Relaxed structures: P21/m ZrTe3(001) on Fm-3m Ba2MgWO6(110)

2 cells of ZrTe3(001) on 1 of Ba2MgWO6(110), with [100] along [1-10]; the film is strained by +1.7% and −3.5% in the plane and +0.2% along its normal. The learned potential PET-MAD placed the film on the substrate, for up to three pairs of terminations. DFT then relaxed up to 6 Å on each side of the interface, with the rest of the substrate held and the rest of the film rigid, and the same atoms of each slab alone.

The interface (14 Ba, 7 Mg, 42 O, 24 Te, 7 W and 8 Zr atoms), relaxed in r2SCAN+rVV10:
102
Lattice="5.7104 0 0 0 8.0757 0 0 0 53.76" pbc="T T F"
O 1.409 4.038 7.398
O 4.299 4.038 7.397
W 5.709 4.04 8.5
O 5.707 2.029 8.647
O 5.709 6.047 8.644
Ba 2.855 2.199 8.682
Ba 2.856 5.879 8.684
Mg 5.709 0.002 8.974
O 1.367 4.038 10.054
O 4.342 4.039 10.053
O 1.541 8.074 10.123
O 4.168 8.073 10.123
O 2.855 1.92 11.535
Ba 0.001 2.101 11.494
Mg 2.855 4.038 11.511
Ba 0 5.977 11.496
O 2.853 6.156 11.537
W 2.856 0.001 11.554
O 1.49 0 12.892
O 4.22 0 12.892
O 1.365 4.038 13.017
O 4.346 4.038 13.017
Mg 0 0 14.382
Ba 2.855 2.019 14.382
O 0 2.108 14.382
W 0 4.038 14.382
O 0 5.968 14.382
Ba 2.855 6.057 14.382
O 1.365 4.038 15.747
O 4.346 4.038 15.747
O 1.49 0 15.872
O 4.22 0 15.872
W 2.855 0 17.237
O 2.855 1.93 17.237
Ba 0 2.019 17.237
Mg 2.855 4.038 17.237
Ba 0 6.057 17.237
O 2.855 6.146 17.237
O 1.49 0 18.602
O 4.22 0 18.602
O 1.365 4.038 18.728
O 4.346 4.038 18.728
Mg 0 0 20.093
Ba 2.855 2.019 20.093
O 0 2.108 20.093
W 0 4.038 20.093
O 0 5.968 20.093
Ba 2.855 6.057 20.093
O 1.365 4.038 21.457
O 4.346 4.038 21.457
O 1.482 0 21.618
O 4.228 0 21.615
W 2.857 0 22.936
O 2.857 1.921 22.948
O 2.857 6.155 22.948
Ba 0.001 2.1 22.989
Mg 2.855 4.038 22.97
Ba 0.001 5.976 22.988
O 1.543 0 24.375
O 4.174 0 24.37
O 1.366 4.038 24.419
O 4.337 4.038 24.434
Mg 0.002 0 25.529
O 5.71 2.037 25.822
Ba 2.857 2.171 25.787
Ba 2.857 5.904 25.786
O 5.71 6.038 25.823
W 0.003 4.038 25.968
O 1.415 4.037 27.078
O 4.329 4.037 27.114
Te 2.986 1.999 29.523
Te 2.983 6.068 29.518
Te 0.202 2.01 29.574
Te 0.2 6.056 29.579
Zr 1.595 4.033 31.253
Zr 1.591 8.072 31.277
Te 4.451 4.033 32.44
Te 4.449 8.071 32.457
Te 1.601 2.022 33.442
Te 1.601 6.044 33.442
Zr 4.453 2.014 34.638
Zr 4.453 6.052 34.638
Te 0.152 4.03 36.284
Te 0.152 8.068 36.284
Te 3.084 4.037 36.353
Te 3.084 8.075 36.353
Te 1.623 2.038 39.651
Te 4.568 2 39.746
Te 4.568 6.038 39.746
Te 1.623 6.076 39.651
Zr 0.267 4.03 41.384
Zr 0.267 8.068 41.384
Te 3.119 4.036 42.575
Te 3.119 8.073 42.575
Te 0.273 2.011 43.575
Te 0.273 6.049 43.575
Zr 3.124 2.017 44.781
Zr 3.124 6.055 44.781
Te 4.535 4.03 46.416
Te 4.535 8.068 46.416
Te 1.737 0.004 46.454
Te 1.737 4.041 46.454

The slab of Fm-3m Ba2MgWO6(110) alone (14 Ba, 7 Mg, 42 O and 7 W atoms), relaxed in r2SCAN+rVV10:
70
Lattice="5.7104 0 0 0 8.0757 0 0 0 33.6" pbc="T T F"
O 1.409 4.038 6.957
O 4.299 4.038 6.956
W 5.709 4.04 8.059
O 5.707 2.029 8.206
Ba 2.855 2.199 8.241
Ba 2.856 5.879 8.243
O 5.709 6.047 8.203
Mg 5.709 0.002 8.532
O 1.367 4.038 9.613
O 4.342 4.039 9.612
O 1.541 8.074 9.682
O 4.168 8.073 9.681
W 2.856 0.001 11.113
O 2.855 1.92 11.094
Ba 0.001 2.101 11.053
Mg 2.855 4.038 11.069
Ba 0 5.977 11.055
O 2.853 6.156 11.096
O 1.49 0 12.45
O 4.22 0 12.45
O 1.365 4.038 12.576
O 4.346 4.038 12.576
Mg 0 0 13.941
Ba 2.855 2.019 13.941
O 0 2.108 13.941
W 0 4.038 13.941
O 0 5.968 13.941
Ba 2.855 6.057 13.941
O 1.365 4.038 15.306
O 4.346 4.038 15.306
O 1.49 0 15.431
O 4.22 0 15.431
W 2.855 0 16.796
O 2.855 1.93 16.796
Ba 0 2.019 16.796
Mg 2.855 4.038 16.796
Ba 0 6.057 16.796
O 2.855 6.146 16.796
O 1.49 0 18.161
O 4.22 0 18.161
O 1.365 4.038 18.287
O 4.346 4.038 18.287
Mg 0 0 19.651
Ba 2.855 2.019 19.651
O 0 2.108 19.651
W 0 4.038 19.651
O 0 5.968 19.651
Ba 2.855 6.057 19.651
O 1.365 4.038 21.016
O 4.346 4.038 21.016
O 1.483 0.001 21.175
O 4.227 0 21.175
W 2.856 0 22.495
O 2.856 1.922 22.511
Mg 2.855 4.038 22.533
O 2.855 6.155 22.511
Ba 0 2.108 22.554
Ba 0 5.968 22.554
O 1.544 0.001 23.932
O 4.169 0 23.931
O 1.371 4.038 23.99
O 4.34 4.039 23.99
Mg 0.001 0.001 25.069
O 0 2.03 25.396
Ba 2.856 2.188 25.355
Ba 2.856 5.889 25.354
O 0.001 6.046 25.397
W 0 4.039 25.553
O 1.407 4.039 26.655
O 4.304 4.039 26.655

The strained slab of P21/m ZrTe3(001) alone (24 Te and 8 Zr atoms), relaxed in r2SCAN+rVV10:
32
Lattice="5.7104 0 0 0 8.0757 0 0 0 30.24" pbc="T T F"
Te 2.987 2.01 6.636
Te 2.967 6.047 6.6
Te 0.2 2.018 6.678
Te 0.181 6.054 6.716
Zr 1.603 4.032 8.374
Zr 1.603 8.071 8.374
Te 4.455 4.03 9.568
Te 4.454 8.068 9.569
Te 1.603 2.013 10.559
Te 1.605 6.051 10.559
Zr 4.456 2.011 11.754
Zr 4.456 6.049 11.754
Te 0.155 4.027 13.4
Te 0.155 8.065 13.4
Te 3.088 4.034 13.469
Te 3.088 8.072 13.469
Te 1.627 2.035 16.767
Te 1.627 6.073 16.767
Te 4.571 1.997 16.862
Te 4.571 6.035 16.862
Zr 0.27 4.027 18.5
Zr 0.27 8.065 18.5
Te 3.122 4.033 19.691
Te 3.122 8.07 19.691
Te 0.277 2.008 20.691
Te 0.277 6.046 20.691
Zr 3.127 2.014 21.897
Zr 3.127 6.052 21.897
Te 4.539 4.027 23.532
Te 4.539 8.065 23.532
Te 1.741 0.001 23.57
Te 1.741 4.038 23.57
